Relaxed structures: AlBe on amorphous Al2O3

The learned potential PET-MAD made the oxide and the electrode by melting and quenching. DFT then relaxed the atoms toward forces of 0.1 eV/Å.

A periodic stack of oxide and electrode (Al107Be49O87), relaxed in r2SCAN:
243
Lattice="10.5 0 0 0 10.5 0 0 0 27.5816" pbc="T T T"
Al 9.907 3.388 0.4
O 1.808 6.034 0.493
O 6.901 5.935 0.559
Al 0.154 6.408 0.654
O 9.07 1.906 1.039
O 1.212 3.276 1.048
O 4.285 1.615 1.078
O 3.995 4.543 1.134
O 2.567 9.531 1.229
Al 7.279 1.792 1.325
O 6.45 3.378 1.264
O 6.598 0.158 1.435
O 9.832 4.967 1.351
Al 4.844 10.283 1.363
Al 9.922 0.419 1.54
Al 7.195 8.988 1.696
O 5.426 8.521 1.772
Al 4.812 3.146 1.912
Al 2.719 5.516 1.867
O 0.184 7.764 1.881
O 0.895 1.039 2.18
Al 6.999 5.909 2.345
Al 1.814 8.33 2.312
O 8.832 9.812 2.541
O 3.036 7.127 2.623
O 7.802 7.503 2.58
Al 2.438 0.346 2.772
Al 1.369 2.894 2.774
O 4.18 10.45 3.013
Al 9.568 4.67 3.106
Al 4.694 7.555 3.08
O 7.63 1.879 3.158
O 7.839 4.582 3.164
O 5.472 5.975 3.205
Al 9.425 7.827 3.206
O 2.126 4.627 3.279
O 2.651 1.964 3.549
O 5.316 3.269 3.591
O 10.392 3.237 3.714
O 1.621 9.476 3.662
O 9.821 6.182 3.837
Al 8.18 0.421 3.988
Al 7.151 3.27 4.234
Al 5.04 10.208 4.546
Al 4.926 4.702 4.647
O 4.834 8.442 4.588
O 9.861 0.566 4.669
O 6.741 10.325 4.655
O 9.924 8.314 4.854
Al 0.476 9.703 5.047
Al 2.418 5.162 5.068
Al 3.004 2.138 5.276
Al 10.131 2.239 5.265
O 3.929 6.125 5.251
O 3.512 3.783 5.443
O 8.426 2.736 5.496
O 6.437 4.446 5.472
O 3.879 0.6 5.62
Al 10.1 6.593 5.57
O 1.15 5.948 5.818
O 1.325 2.251 5.91
Al 4.745 7.465 6.064
O 8.868 5.741 6.484
O 1.501 9.662 6.459
Al 7.141 5.313 6.846
O 6.21 6.856 6.805
Al 3.136 10.159 7.026
Be 8.489 2.684 7.085
O 4.148 8.682 7.17
Al 8.454 9.379 7.549
Al 1.054 2.43 7.762
Be 9.263 5.097 7.895
Al 0.514 9.332 8.039
Be 9.706 0.905 8.061
Be 6.811 7.532 8.135
Be 7.367 3.73 8.672
Al 7.521 1.237 8.77
Be 0.766 4.59 8.782
Be 9.558 3.133 8.918
Be 0.384 7.113 8.898
Al 4.67 8.736 8.983
Al 3.297 1.123 9.093
Be 5.438 2.405 9.063
Al 3.116 3.745 9.307
Be 8.609 7.671 9.424
Be 7.004 9.35 9.445
Be 7.417 5.751 9.479
Be 5.517 0.352 9.767
Be 9.125 10.037 9.895
Be 9.709 5.74 9.99
Al 4.332 6.158 9.973
Al 2.231 8.439 9.959
Al 0.675 0.814 10.119
Be 5.838 4.051 10.264
Be 6.537 7.482 10.336
Al 1.7 5.816 10.629
Al 0.469 3.428 10.943
Be 7.389 0.335 10.977
Al 8.247 4.015 11.047
Be 2.625 2.134 11.307
Al 10.397 7.903 11.304
Be 7.978 8.807 11.31
Be 5.86 9.367 11.256
Al 5.37 1.81 11.521
Be 8.25 6.626 11.502
Be 6.161 5.674 11.569
Al 3.602 10.239 11.585
Be 9.283 0.048 12.091
Al 3.92 4.37 12.12
Be 10.173 5.424 12.092
Be 7.835 2.017 12.4
Be 2.121 8.591 12.381
Be 6.316 3.702 12.47
Al 4.206 7.407 12.538
Be 6.578 7.694 12.593
Al 0.853 1.471 12.838
Be 9.785 3.466 13.147
Be 8.778 8.095 13.211
Al 7.067 10.119 13.237
Al 1.64 6.311 13.256
Al 3.61 1.559 13.672
Be 6.234 1.907 13.874
Al 6.25 5.661 13.999
Al 0.46 9.19 14.024
Be 7.723 3.496 14.121
Al 9.32 5.75 14.273
Al 9.039 1.253 14.355
Be 5.389 7.937 14.631
Al 3.24 9.328 14.588
Al 1.235 3.929 14.846
Al 3.626 5.531 14.877
Al 5.08 3.342 15.43
Al 7.781 8.427 15.364
Al 5.615 0.158 15.472
Al 1.535 0.965 15.466
Be 9.391 3.456 15.54
Al 1.271 7.104 15.751
Be 7.407 2.28 16.015
Al 7.494 4.809 16.28
Be 3.888 7.473 16.331
Be 8.047 0.105 16.491
Be 10.064 5.452 16.524
Be 6.155 7.016 16.463
Be 9.734 1.485 16.589
Al 10.222 9.489 16.586
Al 0.492 3.349 17.437
Al 3.733 9.764 17.434
Be 8.212 6.766 17.538
Al 3.907 2.034 17.642
Be 6.093 3.264 17.725
Al 4.203 4.881 17.716
Be 10.449 7.279 17.887
Al 6.326 0.89 18.104
Al 1.527 0.841 18.231
Al 7.258 8.864 18.21
Al 8.422 2.785 18.348
Al 2.431 6.812 18.259
Al 4.957 7.541 18.631
Al 9.157 0.209 18.835
Be 0.725 9.145 18.84
Al 9.609 5.296 18.866
Be 2.405 3.343 18.964
Al 6.71 5.329 18.958
Be 9.299 8.232 19.551
Be 2.87 8.947 19.657
Be 1 7.387 19.913
O 2.27 3.76 20.453
Al 2.463 5.565 20.585
O 6.821 5.11 20.798
Al 8.576 4.44 21.081
O 9.005 7.958 21.111
O 3.549 9.296 21.064
O 6.545 10.053 21.251
O 1.137 6.682 21.368
O 7.954 2.75 21.543
Al 7.346 8.484 21.483
O 10.283 3.603 21.568
Al 7.075 1.233 21.652
O 0.518 1.288 21.788
Al 1.488 2.939 21.794
O 3.83 5.532 21.774
Al 5.568 5.867 21.764
Al 4.876 10.24 21.757
O 5.898 7.578 22.042
O 5.341 1.447 22.195
Al 10.075 7.012 22.171
Al 9.483 2.047 22.262
O 9.146 5.54 22.493
Al 3.141 8.505 22.629
O 8.432 0.636 22.775
O 2.65 1.764 22.824
Al 1.428 0.493 23.022
O 1.579 9.22 22.966
O 1.667 4.369 23.083
Al 10.38 4.431 23.291
O 7.749 8.488 23.286
O 4.3 9.725 23.389
Al 4.239 2.068 23.457
O 6.108 5.661 23.523
Al 3.179 5.206 23.558
O 3.257 7.118 23.67
O 9.926 2.774 23.812
O 4.428 3.765 23.755
O 10.44 7.335 23.947
Al 6.519 7.362 23.922
Al 8.285 9.949 24.074
Al 5.97 4.228 24.495
O 0.742 0.229 24.629
O 7.272 3.06 24.609
Al 0.764 8.855 24.554
O 6.799 10.409 24.912
O 4.668 1.293 25.007
O 9.801 4.912 24.959
Al 5.085 9.963 25.008
Al 9.321 6.553 25.187
O 5.34 8.144 25.151
O 9.437 9.191 25.221
Al 9.141 3.227 25.319
O 3.143 5.482 25.389
O 7.54 6.823 25.428
Al 7.133 1.529 25.506
Al 3.599 7.239 25.475
O 8.853 1.334 25.665
O 2.23 8.574 25.813
Al 0.007 0.852 26.127
O 5.675 4.488 26.221
O 0.231 2.726 26.441
O 3.433 3.095 26.638
Al 4.59 1.681 26.815
Al 4.003 4.912 26.849
O 9.869 7.152 26.838
O 1.788 0.837 26.879
O 8.503 3.834 26.931
Al 6.356 7.181 26.858
Al 9.094 8.773 26.885
O 4.377 10.212 26.922
O 6.373 1.796 27.021
O 4.566 6.747 26.985
Al 2.609 9.809 27.062
Al 1.871 2.574 27.158
Al 6.922 4.307 27.441
O 7.48 8.537 27.54
O 10.043 10.118 27.541

A periodic stack of oxide and electrode (Al107Be49O87), relaxed in r2SCAN:
243
Lattice="10.5 0 0 0 10.5 0 0 0 27.7571" pbc="T T T"
Al 8.941 8.943 0.013
Al 3.03 6.24 0.181
O 6.425 3.7 0.262
O 9.202 4.548 0.309
O 3.692 4.485 0.496
O 6.469 6.16 0.464
Al 0.676 0.852 0.577
O 4.246 1.661 0.677
Al 5.991 2.066 0.705
Al 3.035 2.932 0.915
O 1.983 10.178 0.942
Al 3.785 10.419 0.912
O 1.297 6.23 0.994
Al 7.578 4.917 1.133
Al 5.907 7.782 1.141
Al 1.296 8.148 1.133
Al 10.336 5.375 1.447
O 4.203 7.065 1.441
O 10.011 8.395 1.384
O 5.228 9.682 1.661
O 0.014 1.478 2.072
O 8.917 6.215 2.191
O 6.422 1.605 2.337
O 2.582 2.723 2.594
O 6.855 7.815 2.61
O 8.364 9.943 2.563
O 0.438 4.329 2.696
Al 8.692 8.116 2.726
Al 6.595 10.334 2.736
O 7.502 4.248 2.763
O 2.096 8.158 2.767
Al 3.497 7.007 3.072
Al 0.87 2.662 3.166
Al 9.577 0.634 3.444
O 2.877 5.432 3.532
Al 6.885 2.829 3.658
Al 8.253 5.575 3.845
Al 3.309 3.744 3.895
O 8.254 1.659 4.073
O 4.954 3.133 4.173
Al 1.006 5.249 4.246
Al 1.297 8.614 4.272
O 10.37 9.65 4.318
O 6.251 9.695 4.311
O 8.586 7.438 4.378
O 4.496 7.621 4.415
Al 6.361 7.802 4.404
O 0.365 1.64 4.486
O 6.596 5.97 4.655
O 9.733 5.065 4.771
O 1.738 3.697 4.896
O 1.089 6.953 4.901
O 7.412 3.563 5.311
O 2.449 9.308 5.419
O 3.296 1.641 5.887
Al 8.122 1.948 5.882
Al 4.876 2.412 5.851
Al 3.798 8.226 5.928
O 6.285 1.362 6.013
Al 6.558 10.064 6.034
Al 0.94 2.335 6.078
Al 6.601 4.91 6.087
Al 10.022 9.945 6.126
O 8.431 0.149 6.245
Al 8.44 7.413 6.194
O 6.908 8.256 6.182
O 9.659 2.853 6.501
Al 9.486 4.618 6.482
Al 2.843 0.128 6.649
O 9.988 8.224 6.632
O 4.707 9.614 6.634
O 5.177 4.001 6.691
O 0.861 0.471 6.803
O 8.099 5.738 6.783
Al 0.993 7.103 6.756
O 2.839 7.106 6.879
O 0.31 5.532 7.24
Be 5.485 3.697 8.175
Be 4.862 9.777 8.258
Be 2.827 7.114 8.458
Al 1.757 3.159 8.701
Be 0.936 5.577 8.708
Al 0.966 0.421 8.754
Be 7.425 3.179 9.027
Al 6.094 1.29 9.113
Al 3.476 1.22 9.175
Be 2.9 9.398 9.228
Al 9.514 2.044 9.402
Al 0.853 8.192 9.447
Al 4.965 7.579 9.551
Al 7.079 9.32 9.565
Be 4.356 3.317 9.894
Al 6.385 5.025 9.951
Be 9.454 10.188 10.054
Al 3.026 5.391 10.242
Be 9.111 8.061 10.264
Be 7.115 7.198 10.541
Be 4.498 10.054 10.6
Be 8.483 3.669 10.81
Al 0.387 4.226 10.75
Be 6.535 2.629 11.112
Be 2.704 3.011 11.223
Be 4.51 1.682 11.381
Al 2.25 0.222 11.542
Be 6.291 0.357 11.619
Al 8.9 5.965 11.572
Al 3.208 8.04 11.649
Be 5.735 8.61 11.789
Al 8.584 1.36 11.869
Be 4.856 3.818 11.931
Al 0.317 8.717 12.068
Al 8.163 9.16 12.223
Al 1.259 6.246 12.412
Al 6.156 6.285 12.454
Al 0.989 2.455 12.758
Be 5.801 1.99 13.018
Al 7.389 3.946 13.039
Al 3.692 5.535 13.243
Al 4.526 10.287 13.265
Al 3.535 2.506 13.66
Al 10.097 4.684 13.718
Be 4.733 7.77 13.744
Al 0.621 10.368 14.116
Al 7.292 0.594 14.198
Al 9.525 2.072 14.389
Al 2.405 8.368 14.399
Al 6.912 8.45 14.508
Al 10.141 7.576 14.58
Be 1.803 5.718 14.903
Al 6.085 5.543 14.99
Al 5.94 2.861 15.342
Be 8.345 4.095 15.287
Al 1.638 3.134 15.437
Be 3.771 4.355 15.402
Al 3.071 0.453 15.609
Be 4.699 9.011 15.677
Al 3.82 6.715 16.081
Al 8.722 9.786 16.122
Al 10.298 5.266 16.334
Al 8.149 6.8 16.352
Al 0.302 1.148 16.602
Be 1.383 7.194 16.619
Al 8.24 2.068 16.673
Be 0.519 9.252 16.668
Al 5.817 0.48 16.792
Be 3.982 2.55 16.832
Be 7.174 4.521 17.004
Be 6.552 8.567 16.989
Be 2.396 5.032 17.111
Be 2.753 8.905 17.127
Be 5.011 4.476 17.212
Be 6.018 6.438 17.405
Be 4.619 8.013 17.816
Be 6.139 2.852 17.976
Al 1.795 2.817 18.266
Be 2.67 6.933 18.328
Be 7.472 10.011 18.32
Al 3.519 0.678 18.375
Be 9.435 8.985 18.353
Be 0.622 5.989 18.455
Be 0.961 8.197 18.643
Be 4.39 5.947 18.706
Al 8.786 5.161 18.817
Be 7.656 1.544 18.852
Be 6.295 4.873 18.932
Al 0.921 0.097 19.106
Al 7.397 7.591 19.07
Be 5.709 1.084 19.184
Al 9.777 2.606 19.235
Be 3.149 8.72 19.308
Al 4.3 3.427 19.37
Be 2.491 4.941 19.461
Be 8.858 0.111 19.811
Be 9.739 7.236 19.814
Be 6.689 2.975 20.068
Al 1.583 7.004 20.496
O 3.842 9.015 20.708
O 6.769 7.722 20.812
O 1.255 0.249 20.998
O 10.43 2.837 21.04
O 1.986 5.311 21.075
O 9.194 10.36 21.329
O 9.492 7.452 21.425
Al 5.127 8.014 21.425
Al 10.356 1.178 21.593
O 6.601 3.146 21.59
Al 5.976 4.843 21.575
Al 2.41 9.583 21.586
O 4.712 6.259 21.686
Al 0.923 4.014 21.886
Al 7.865 7.079 22.055
O 1.928 7.889 22.087
Al 3.454 4.97 22.206
Al 9.528 8.978 22.32
O 2.452 3.406 22.57
O 7.211 5.619 22.787
O 5.468 9.127 22.77
O 7.335 0.82 23.004
Al 6.227 2.211 23.011
O 0.032 4.91 23.013
O 2.691 10.371 23.14
O 4.824 4.107 23.195
O 8.078 8.428 23.242
O 10.269 1.392 23.386
O 4.714 1.413 23.608
O 0.128 9.372 23.615
Al 3.418 2.614 23.822
O 3.109 5.872 23.762
Al 2.332 7.414 23.76
Al 7.019 9.755 23.772
Al 4.36 10.014 23.847
Al 1.191 0.343 24.122
Al 8.615 1.593 24.111
O 7.458 3.012 24.101
Al 7.364 4.75 24.372
Al 0.07 5.484 24.582
O 0.852 7.072 24.714
O 3.396 8.531 24.669
O 2.026 1.77 24.768
Al 4.288 5.125 24.889
O 8.326 0.104 25.138
O 5.784 9.867 25.052
O 8.881 5.18 25.217
Al 0.064 8.6 25.227
O 3.454 3.614 25.383
O 6.006 4.979 25.49
O 1.3 9.85 25.726
O 0.681 4.33 25.877
O 9.169 2.392 25.996
Al 1.883 3.027 25.968
Al 2.816 9.035 26.25
Al 9.494 4.03 26.424
O 9.473 8.106 26.402
O 4.071 6.078 26.471
Al 8.443 0.972 26.644
Al 5.983 9.92 26.763
O 4.199 9.827 27.043
O 6.772 0.969 27.295
Al 5.402 5.054 27.259
O 2.297 7.884 27.426
O 1.646 2.321 27.632
O 9.621 0.157 27.66
O 7.061 8.809 27.711

A periodic stack of oxide and electrode (Al107Be49O87), relaxed in r2SCAN:
243
Lattice="10.5 0 0 0 10.5 0 0 0 27.8278" pbc="T T T"
O 0.142 7.531 0.119
O 4.979 2.6 0.265
O 6.24 10.484 0.338
O 4.373 5.481 0.397
Al 6.295 8.789 0.36
O 7.181 4.349 0.457
O 0.729 1.818 0.713
Al 0.976 3.579 0.838
Al 5.526 4.214 0.815
O 7.943 8.22 0.785
O 4.836 8.168 1.115
Al 6.029 1.414 1.205
Al 2.779 5.42 1.16
O 0.752 9.774 1.232
Al 8.312 3.703 1.58
O 7.715 1.97 1.736
O 10.059 4.131 1.732
O 2.556 3.758 1.762
O 2.128 6.867 1.905
Al 0.662 8.03 1.864
Al 1 0.753 2.175
O 5.245 4.091 2.6
O 9.667 7.085 2.554
Al 8.034 7.824 2.607
O 5.017 1.452 2.694
O 6.493 6.823 2.661
O 2.59 1.061 2.814
Al 3.693 2.819 2.799
Al 4.949 7.697 2.778
Al 8.409 0.83 2.922
O 7.766 9.646 3
O 8.102 4.658 3.065
O 10.142 0.971 3.245
Al 9.804 5.387 3.258
Al 6.454 5.188 3.416
Al 3.995 0.267 3.522
O 4.06 6.441 3.661
Al 2.253 6.835 3.711
O 1.275 8.41 3.655
O 0.993 5.546 3.878
O 4.591 9.114 3.853
O 3.07 3.133 4.442
O 8.001 1.361 4.529
O 7.904 7.655 4.539
Al 7.801 9.355 4.802
O 9.434 9.758 5.143
O 6.531 5.398 5.167
O 9.464 5.457 5.218
Al 0.509 9.024 5.151
O 4.039 0.651 5.258
Al 9.797 1.021 5.274
O 10.472 2.661 5.424
Al 4.169 6.148 5.523
O 2.494 6.684 5.514
Al 1.663 3.168 5.621
O 1.159 0.08 5.701
Al 0.82 6.051 5.663
Al 4.17 2.698 5.848
Al 7.978 6.408 5.783
Al 4.85 9.311 5.766
O 6.503 10.046 5.805
Al 7.132 1.262 6.068
O 5.903 2.522 6.162
O 4.4 4.505 6.17
O 5.089 7.541 6.183
O 0.204 7.641 6.171
Al 9.747 4.032 6.421
Al 2.662 0.451 6.497
O 1.037 4.545 6.51
Al 6.198 4.31 6.641
O 2.669 2.207 6.744
O 8.728 1.154 6.844
O 8.017 4.004 6.808
O 3.577 9.537 7.065
Be 10.135 7.492 7.602
Be 5.52 7.104 7.658
Be 8.921 1.113 8.348
Be 8.049 4.507 8.301
Al 7.883 7.166 8.394
Al 3.588 8.722 8.718
Be 6.074 5.347 8.942
Be 10.009 5.608 8.911
Al 1.429 7.129 9.21
Al 4.693 1.342 9.344
Al 9.818 3.178 9.43
Be 4.08 6.369 9.352
Al 9.694 9.033 9.436
Al 7.056 10.205 9.396
Al 0.735 0.764 9.618
Be 5.781 7.829 9.702
Al 7.111 2.611 9.759
Al 4.195 3.902 9.761
Al 1.497 4.6 10.302
Be 4.889 9.73 10.52
Be 2.878 10.427 10.455
Al 8.133 5.183 10.591
Be 2.529 2.241 10.832
Be 10.248 6.534 11.032
Be 4.007 7.638 11.259
Al 8.006 7.867 11.309
Be 0.317 2.373 11.426
Al 5.588 5.982 11.433
Al 1.669 8.169 11.705
Al 9.196 0.252 11.767
Be 8.656 2.877 11.787
Al 6.484 0.64 11.922
Be 4.017 0.992 11.992
Be 5.775 8.552 12.137
Be 10.135 4.381 12.153
Be 3.724 9.438 12.236
Be 4.109 3.138 12.294
Al 1.628 0.449 12.499
Al 6.482 3.691 12.467
Be 1.054 5.865 12.648
Al 1.877 3.615 12.898
Be 3.163 5.944 12.983
Al 9.402 6.572 13.406
Be 5.321 1.998 13.535
Be 4.207 7.79 13.451
Al 7.618 9.271 13.652
Al 10.17 2.205 13.766
Be 8.526 4.114 13.754
Al 6.875 5.973 13.849
Be 3.243 1.817 13.963
Al 7.589 1.593 14.349
Be 0.098 4.512 14.302
Al 1.718 7.695 14.308
Al 10.306 9.83 14.29
Al 4.805 10.125 14.261
Al 4.186 3.98 14.603
Be 1.962 5.3 14.801
Be 3.748 6.466 15.059
Be 1.6 3.064 15.328
Be 6.749 3.832 15.324
Al 5.863 7.697 15.577
Al 2.089 0.2 15.659
Be 5.442 1.655 15.687
Al 8.775 8.215 15.853
Be 3.505 8.584 15.949
Al 10.355 6.106 16.048
Be 3.421 2.132 16.194
Al 9.079 3.804 16.206
Be 5.423 5.41 16.175
Al 6.821 10.181 16.235
Al 9.931 1.12 16.312
Be 7.624 5.905 16.292
Be 2.148 6.827 16.444
Be 0.793 8.534 16.45
Be 4.328 0.02 16.663
Be 5.136 3.51 16.816
Al 2.934 4.535 17.043
Be 4.14 6.86 17.135
Al 7.158 2.136 17.436
Be 5.062 8.703 17.725
Be 6.066 6.642 17.77
Al 1.639 2.196 17.976
Be 0.816 6.842 18.165
Be 9.807 8.449 18.203
Al 0.479 4.56 18.293
Al 7.213 4.662 18.345
Al 4.286 2.048 18.41
Al 2.664 8.331 18.376
Al 7.438 8.373 18.38
Al 0.879 10.249 18.392
Be 4.718 5.168 18.477
Al 8.714 0.187 18.599
Al 5.954 0.1 18.997
Al 9.352 2.681 19.074
Al 9.192 6.367 19.25
Be 2.629 5.73 19.372
Be 4.644 7.231 19.371
Be 0.688 7.258 20.189
Al 7.72 4.183 20.848
O 5.775 0.05 20.877
O 9.134 3.087 20.872
O 4.603 7.758 20.92
O 2.54 5.291 21.045
O 1.244 7.737 21.524
O 1.148 2.495 21.584
O 6.461 2.972 21.56
Al 4.616 9.403 21.591
O 2.989 10.271 21.586
Al 3.861 6.325 21.653
Al 6.713 1.215 21.848
O 0.18 0.127 21.868
O 3.542 2.742 21.89
Al 9.105 6.829 21.853
Al 1.45 9.412 21.877
Al 9.958 1.971 22.021
Al 2.108 3.903 21.999
Al 2.448 1.374 22.138
O 7.849 5.511 22.114
O 8.382 0.935 22.186
O 5.12 5.222 22.33
O 8.535 8.402 22.315
Al 5 3.448 22.433
Al 9.176 9.929 22.639
O 3.151 6.936 23.214
O 10.197 6.453 23.27
O 4.967 9.109 23.275
O 5.937 1.157 23.429
Al 6.613 5.426 23.357
Al 1.345 7.258 23.456
O 1.396 9.031 23.625
O 10.108 2.689 23.704
O 1.992 1.163 23.848
O 2.083 4.099 23.811
O 4.826 3.515 24.23
O 7.225 3.941 24.197
O 6.224 6.924 24.209
Al 4.415 7.607 24.303
O 9.605 10.24 24.334
Al 5.375 10.282 24.623
Al 6.205 2.399 24.749
Al 1.295 2.603 24.737
Al 0.881 10.407 24.684
Al 8.823 3.309 24.767
Al 3.471 4.4 24.979
Al 9.875 6.191 25.005
O 7.034 9.651 25.205
O 1.05 6.718 25.285
O 7.88 1.898 25.438
Al 7.115 7.878 25.382
O 4.074 6.037 25.529
O 4.21 9.025 25.509
Al 8.461 0.226 25.592
O 9.589 4.612 25.589
O 5.121 1.259 25.691
O 8.777 7.451 25.827
O 0.509 1.443 25.871
O 2.829 3.071 26.029
O 1.291 9.585 26.22
Al 2.955 9.363 26.726
Al 3.893 1.824 26.822
O 6.081 7.63 26.801
Al 1.379 6.743 26.987
O 9.319 10.124 27.047
Al 4.493 6.887 27.136
O 2.874 7.646 27.27
Al 0.586 0.368 27.352
Al 9.217 8.36 27.39
O 3.064 0.442 27.451
O 1.535 5.101 27.737

A periodic stack of oxide and electrode (Al107Be49O87), relaxed in r2SCAN:
243
Lattice="10.5 0 0 0 10.5 0 0 0 27.8953" pbc="T T T"
O 4.409 3.047 0.122
Al 3.593 1.469 0.226
O 5.546 7.667 0.465
Al 9.641 9.957 0.454
O 4.846 0.075 0.591
Al 9.235 5.704 0.625
O 1.047 9.932 0.566
Al 5.936 3.441 0.849
O 8.686 3.955 0.827
Al 2.181 5.918 0.836
Al 4.138 8.859 0.866
Al 6.551 0.232 0.987
O 9.676 1.137 0.971
O 6.927 1.987 1.011
O 0.424 5.56 1.12
Al 1.08 1.121 1.373
O 8.029 6.732 1.37
O 2.792 7.478 1.404
Al 6.288 6.54 1.687
Al 8.695 2.391 1.75
O 9.568 8.804 1.771
O 5.521 4.916 1.892
O 2.931 1.466 1.987
O 2.488 4.83 2.285
O 0.404 2.662 2.447
O 6.886 9.702 2.42
Al 0.725 4.418 2.555
Al 8.065 8.254 2.605
O 4.189 9.114 2.702
O 0.76 0.129 3.078
Al 4.074 4.96 3.082
Al 3.083 7.817 3.109
Al 0.133 8.986 3.189
O 7.985 2.402 3.312
O 6.632 7.292 3.269
Al 3.631 1.951 3.523
O 5.151 1.022 3.711
O 4.195 6.591 3.717
Al 5.597 9.762 3.725
O 10.157 4.841 3.804
Al 0.621 1.645 3.934
O 1.472 7.939 3.874
O 9.161 8.336 4.048
O 4.337 3.554 4.082
Al 6.773 1.666 4.264
O 2.164 2.304 4.531
Al 5.716 7.054 4.783
O 7.301 0.098 4.889
O 10.008 1.374 5.182
O 2.179 5.455 5.203
O 5.252 8.757 5.188
Al 1.348 6.942 5.435
Al 9.824 4.799 5.496
Al 2.146 3.783 5.639
O 5.684 5.467 5.561
O 6.34 2.578 5.673
Al 8.994 7.837 5.732
Al 8.728 0.333 5.821
Al 5.072 3.817 5.892
O 10.168 6.532 5.885
O 7.363 7.217 5.999
O 0.47 3.609 6.219
O 8.315 4.416 6.334
O 9.632 9.386 6.342
O 3.51 3.467 6.715
O 1.711 8.196 6.654
Al 10.412 2.049 6.916
Al 6.992 5.564 6.88
Al 5.194 9.229 7.048
O 8.639 1.595 7.115
Al 7.458 2.908 7.055
O 1.038 0.666 7.16
Al 0.613 9.449 7.439
O 6.104 4.073 7.514
Be 7.082 7.718 7.616
Al 2.991 8.039 7.972
Al 3.061 3.171 8.494
Be 1.525 1.161 8.569
Be 5.441 0.725 8.713
Be 5.209 7.401 8.741
Al 8.897 8.372 8.905
Be 6.446 4.003 9.022
Be 6.513 9.242 9.007
Be 7.313 6.225 9.333
Be 4.331 9.48 9.473
Be 3.399 1.023 9.646
Al 0.228 2.991 9.574
Al 1.452 5.482 9.622
Be 0.717 7.929 9.736
Be 2.16 9.678 9.692
Al 4.261 5.235 9.811
Be 10.453 10.014 9.786
Al 7.535 1.981 9.92
Be 8.45 4.343 9.971
Be 9.515 6.454 10.197
Al 4.924 2.634 10.393
Be 8.141 10.058 10.357
Al 3.059 7.496 10.605
Be 1.425 0.923 10.736
Be 7.622 7.871 10.915
Al 5.847 0.155 11.133
Be 6.395 4.363 11.154
Be 9.584 8.573 11.25
Be 10.139 4.679 11.433
Be 1.036 9.338 11.521
Al 2.122 3.148 11.591
Be 8.062 5.732 11.592
Al 5.625 6.712 11.663
Al 9.758 0.677 11.777
Al 3.386 9.767 11.961
Be 8.254 3.617 12.213
Al 0.79 6.917 12.191
Be 6.404 2.419 12.285
Al 4.389 4.42 12.806
Al 7.849 9.654 12.77
Al 4.119 1.702 12.872
Be 7.497 7.28 13.005
Al 1.585 0.848 13.323
Al 10.32 3.013 13.286
Al 3.434 7.071 13.261
Be 6.849 5.023 13.354
Be 8.206 1.634 13.47
Be 6.263 0.676 13.562
Al 10.404 9.116 13.726
Al 1.734 4.82 13.838
Al 9.351 5.702 13.862
Al 5.502 8.832 13.988
Al 2.656 9.246 14.674
Al 8.204 3.538 14.994
Al 1.088 7.17 15.156
Al 4.773 0.694 15.335
Al 3.262 2.995 15.304
Al 7 6.943 15.273
Al 10.145 1.283 15.361
Be -0.001 4.045 15.581
Al 5.742 4.478 15.605
Al 7.37 1.062 15.841
Al 8.875 9.254 15.936
Al 3.679 6.829 16.032
Be 1.915 4.891 16.274
Be 6.414 9.167 16.387
Al 9.459 6.417 16.458
Al 2.345 0.619 16.625
Be 4.165 9.255 16.591
Be 5.221 2.499 16.951
Be 2.094 8.742 17.147
Be 3.841 4.318 17.216
Be 9.519 2.823 17.337
Be 7.296 3.188 17.292
Be 5.84 6.372 17.335
Be 7.675 7.653 17.468
Be 5.459 0.323 17.639
Be 0.113 4.684 17.698
Al 1.758 2.999 17.909
Be 9.828 8.358 18.002
Al 10.273 0.372 18.104
Al 1.283 6.676 18.056
Be 8.115 1.513 18.293
Be 5.719 4.386 18.273
Al 7.867 5.435 18.442
Be 3.873 1.568 18.513
Be 3.379 9.827 18.59
Al 5.359 8.354 18.703
Al 7.769 9.621 18.66
Al 3.904 6.122 18.829
Al 6.11 2.335 19.301
Be 1.082 9.013 19.291
Be 3.927 3.637 19.456
Al 1.94 0.81 19.69
O 8.802 5.744 19.904
Al 5.168 0.036 20.293
Be 7.65 0.849 20.292
Al 10.023 4.459 20.325
Al 9.824 7.21 20.336
O 0.632 8.487 20.718
O 3.388 3.923 20.907
O 0.381 2.981 21.049
O 0.466 5.825 21.032
Al 4.76 5.14 21.395
O 6.377 6.076 21.42
O 8.678 0.755 21.508
O 2.158 1.116 21.459
O 8.616 7.974 21.48
O 8.551 3.828 21.611
Al 2.21 2.874 21.763
Al 9.446 2.325 21.872
Al 1.807 5.759 22.155
O 3.542 6.234 22.202
Al 8.841 9.608 22.188
Al 7.277 4.822 22.323
Al 1.167 8.769 22.332
Al 3.601 0.417 22.418
Al 7.071 7.441 22.425
O 2.835 9.225 22.438
O 5.688 4.024 22.626
O 1.728 4.157 22.929
Al 3.682 7.78 23.121
O 5.435 7.986 23.051
O 10.384 9.71 23.117
O 3.516 2.288 23.174
O 1.386 7.192 23.165
O 7.485 9.221 23.235
O 9.553 2.273 23.635
O 7.733 6.082 23.588
Al 5.145 2.799 23.815
Al 5.91 9.459 23.914
O 4.475 10.455 23.983
O 6.588 1.953 24.299
Al 2.649 3.849 24.432
Al 8.214 1.68 24.707
O 10.139 5.2 24.651
O 9.908 7.715 24.745
Al 10.253 3.465 24.771
Al 0.836 6.567 24.812
O 2.356 5.543 24.93
O 3.442 8.112 24.856
Al 10.188 9.508 24.917
Al 8.71 6.434 25.098
O 8.645 0.022 25.153
O 1.356 2.792 25.193
O 4.279 3.67 25.169
Al 3.957 9.76 25.644
O 1.237 10.215 25.584
O 5.771 9.23 25.772
O 8.868 2.906 25.884
O 4.951 6.236 26.033
Al 3.161 6.72 26.033
O 7.581 7.601 26.008
Al 1.839 1.341 26.106
O 3.529 0.888 26.311
Al 8.038 9.284 26.319
O 1.42 7.284 26.453
Al 5.912 7.566 26.548
Al 4.613 4.5 26.715
O 8.856 5.573 26.783
O 9.839 9.109 26.788
Al 8.123 3.994 27.009
Al 1.41 8.982 27.029
O 6.408 4.256 27.218
O 3.287 8.896 27.172
O 3.178 5.419 27.423
O 1.759 1.854 27.769
O 7.764 10.005 27.86
